Relaxed surfaces of LiAuGe2Cl6 (R-3)

Miller indices refer to the conventional cell with roughly a = 6.3 Å, c = 29.4 Å. A slab's termination, or an adsorbate's site, needn't be the most stable one. Unless it was free, the lattice is the bulk crystal's, which may come from another functional.

A (10-11) slab (6 Au, 36 Cl, 12 Ge and 6 Li atoms), relaxed in r2SCAN with the first 26 atoms held:
60
Lattice="10.4526 0 0 3.7115 11.8914 0 0 0 30.1375" pbc="T T F"
Cl 3.924 4.257 12.058
Cl 5.78 10.202 12.058
Li 1.856 2.683 12.416
Li 3.712 8.629 12.416
Cl 10.24 1.11 12.774
Cl 12.095 7.056 12.774
Cl 3.335 1.185 13.981
Cl 5.191 7.131 13.981
Cl 11.502 4.118 14.459
Cl 13.358 10.063 14.459
Ge 9.335 0.349 14.636
Ge 11.191 6.294 14.636
Au 7.082 1.052 15.069
Au 8.938 6.998 15.069
Ge 4.829 1.755 15.501
Ge 6.685 7.701 15.501
Cl 4.518 3.932 15.678
Cl 6.374 9.878 15.678
Cl 0.377 0.919 16.156
Cl 2.232 6.865 16.156
Cl 3.924 0.994 17.364
Cl 5.78 6.94 17.364
Li 3.712 5.366 17.722
Li 5.567 11.312 17.722
Cl 1.643 3.793 18.079
Cl 3.499 9.739 18.079
Cl 10.35 3.841 7.494
Cl 12.181 10.306 7.501
Cl 5.328 10.323 8.609
Cl 3.32 4.528 8.682
Cl 11.387 7.369 9.042
Li 13.732 11.418 8.999
Ge 9.244 3.727 9.339
Ge 11.116 9.477 9.266
Cl 8.897 1.504 9.531
Au 7.054 4.601 9.757
Au 8.954 10.354 9.781
Ge 4.756 5.104 10.18
Ge 6.697 11.01 10.228
Cl 2.387 1.239 10.278
Cl 4.346 7.284 10.403
Cl 12.668 10.104 10.807
Cl 10.784 4.125 10.88
Cl 5.208 3.892 19.33
Cl 7.092 9.87 19.258
Cl 3.077 6.712 19.734
Cl 1.325 0.865 19.859
Ge 11.178 2.986 19.91
Ge 13.12 8.892 19.958
Au 8.922 3.641 20.357
Au 10.822 9.394 20.38
Cl 5.267 0.6 20.606
Ge 8.632 10.268 20.799
Ge 6.76 4.519 20.872
Li 4.143 2.577 21.139
Cl 6.489 6.626 21.095
Cl 2.096 3.672 21.528
Cl 4.103 9.467 21.456
Cl 5.694 3.69 22.637
Cl 7.525 10.155 22.644

A (10-11) slab (3 Au, 18 Cl, 6 Ge and 3 Li atoms), relaxed in r2SCAN with the first 13 atoms held:
30
Lattice="6.2286 0 0 -3.1143 9.9779 0 0 0 29.7796" pbc="T T F"
Cl 0.996 2.478 12.058
Li 3.114 0.972 12.416
Cl 2.118 9.444 12.774
Cl 4.104 2.83 13.981
Cl -1.129 9.753 14.459
Ge 3.114 8.807 14.636
Au 3.114 6.447 15.069
Ge 3.114 4.087 15.501
Cl 1.129 3.141 15.678
Cl 5.239 0.086 16.156
Cl 4.11 3.45 17.364
Li 0 1.944 17.722
Cl 2.118 0.438 18.079
Cl -0.918 8.645 7.413
Cl 0.956 1.707 8.771
Cl 2.057 8.406 9.03
Ge -0.066 7.739 9.17
Au -0.175 5.399 9.668
Ge -0.012 3.072 10.191
Cl 4.31 1.867 10.344
Li 3.066 9.962 10.549
Cl -0.914 8.991 10.881
Cl 0.901 3.885 19.077
Cl 5.151 0.779 19.654
Ge 0.037 9.818 19.999
Au 0.07 7.439 20.334
Ge -0.069 5.078 20.738
Cl 4.151 4.288 20.772
Cl 2.26 1.144 21.44
Cl 0.856 4.274 22.504

A (01-12) slab (3 Au, 18 Cl, 6 Ge and 3 Li atoms), relaxed in r2SCAN with the first 12 atoms held:
30
Lattice="6.2286 0 0 0 10.4526 0 0 0 29.8952" pbc="T T F"
Cl 4.104 9.403 12.175
Cl 5.239 5.935 12.655
Cl 1.129 8.81 13.795
Ge 3.114 9.714 14.122
Cl 2.118 5.262 14.491
Au 3.114 1.515 14.948
Li 0 6.741 14.948
Cl 4.11 8.22 15.404
Ge 3.114 3.768 15.773
Cl 5.1 4.672 16.1
Cl 0.989 7.548 17.24
Cl 2.125 4.079 17.72
Cl 0.825 0.615 7.105
Cl 4.119 0.135 8.729
Ge 6.129 1.067 8.997
Cl 5.074 7.123 9.412
Au 6.08 3.328 9.826
Li 3.012 8.76 10.108
Cl 0.881 10.076 10.385
Ge 6.098 5.596 10.638
Cl 1.89 6.484 10.838
Cl 4.338 6.998 19.058
Ge 0.131 7.886 19.257
Cl 5.348 3.406 19.51
Li 3.217 4.723 19.787
Au 0.149 10.155 20.07
Cl 1.154 6.359 20.484
Ge 0.099 1.962 20.898
Cl 2.11 2.895 21.167
Cl 5.404 2.414 22.79

A (2-1-13) slab (4 Au, 24 Cl, 8 Ge and 4 Li atoms), relaxed in r2SCAN with the first 13 atoms held:
40
Lattice="10.4526 0 0 1.8558 10.6274 0 0 0 27.0575" pbc="T T F"
Ge 9.335 7.496 11.319
Au 7.082 7.89 12.045
Ge 4.829 8.283 12.77
Cl 10.829 7.231 12.92
Cl 9.646 0.223 13.047
Cl 10.24 3.61 13.053
Li 1.856 5.152 13.529
Cl 3.924 6.694 14.004
Cl 4.518 10.081 14.011
Cl 3.335 3.072 14.137
Ge 9.335 2.02 14.287
Au 7.082 2.414 15.013
Ge 4.829 2.807 15.739
Cl 8.533 0.539 6.973
Cl 9.353 3.834 7.141
Cl 2.387 2.806 7.785
Ge 8.239 2.262 8.227
Au 6.024 2.719 9.041
Li 11.087 3.977 9.072
Ge 3.685 2.823 9.594
Cl 9.819 1.945 9.834
Cl 9.541 5.706 10.016
Cl 10.322 9.01 10.003
Cl 2.649 4.567 10.554
Cl 2.89 1.164 10.744
Li 12.247 10.324 10.915
Cl 3.353 8.477 11.09
Cl 0.377 1.794 15.826
Cl 1.139 5.697 16.055
Cl 2.237 8.967 16.475
Cl 5.998 7.647 16.615
Cl 3.959 1.117 16.895
Cl 4.433 4.443 17.056
Li 4.567 9.473 17.13
Ge 11.6 7.347 17.566
Au 9.351 7.823 18.244
Ge 6.986 7.794 18.637
Cl 2.639 6.735 18.993
Cl 5.669 9.412 19.4
Cl 6.247 6.084 19.716

A (11-20) slab (4 Au, 24 Cl, 8 Ge and 4 Li atoms), relaxed in r2SCAN with the first 18 atoms held:
40
Lattice="10.4526 0 0 -3.7115 10.1297 0 0 0 27.5337" pbc="T T F"
Cl 7.79 2.773 11.22
Cl 5.262 9.674 11.214
Au 5.226 0 12.21
Ge 7.48 0.826 12.21
Li -1.856 5.065 12.21
Ge -0.738 9.304 12.21
Cl 1.479 0.456 13.206
Cl -1.049 7.357 13.199
Cl 0.213 3.912 13.339
Cl 8.384 1.153 14.195
Cl 7.118 4.609 14.328
Cl 5.935 7.838 14.335
Li 0 0 15.324
Ge 1.117 4.239 15.324
Au 3.371 5.065 15.324
Ge 5.624 5.89 15.324
Cl 0.806 2.292 16.313
Cl -0.377 5.521 16.32
Cl 0.22 3.773 7.143
Cl 7.155 4.99 7.892
Cl 6.002 8.174 8.161
Ge 1.222 4.233 8.999
Au 3.416 5.23 8.983
Ge 5.664 6.098 8.98
Li 0.147 0.003 9.528
Cl 1.097 2.255 10.056
Cl -0.3 5.421 10.097
Cl -1.592 8.928 10.201
Cl 6.535 6.258 11.024
Cl -1.65 8.937 16.51
Cl 6.477 6.266 17.332
Cl 5.185 9.774 17.437
Cl 7.5 2.81 17.478
Li 8.45 5.062 18.005
Ge 7.375 0.832 18.534
Ge -0.779 9.097 18.554
Au 1.47 9.965 18.551
Cl -1.116 7.02 19.373
Cl 1.442 0.075 19.642
Cl 8.377 1.292 20.391
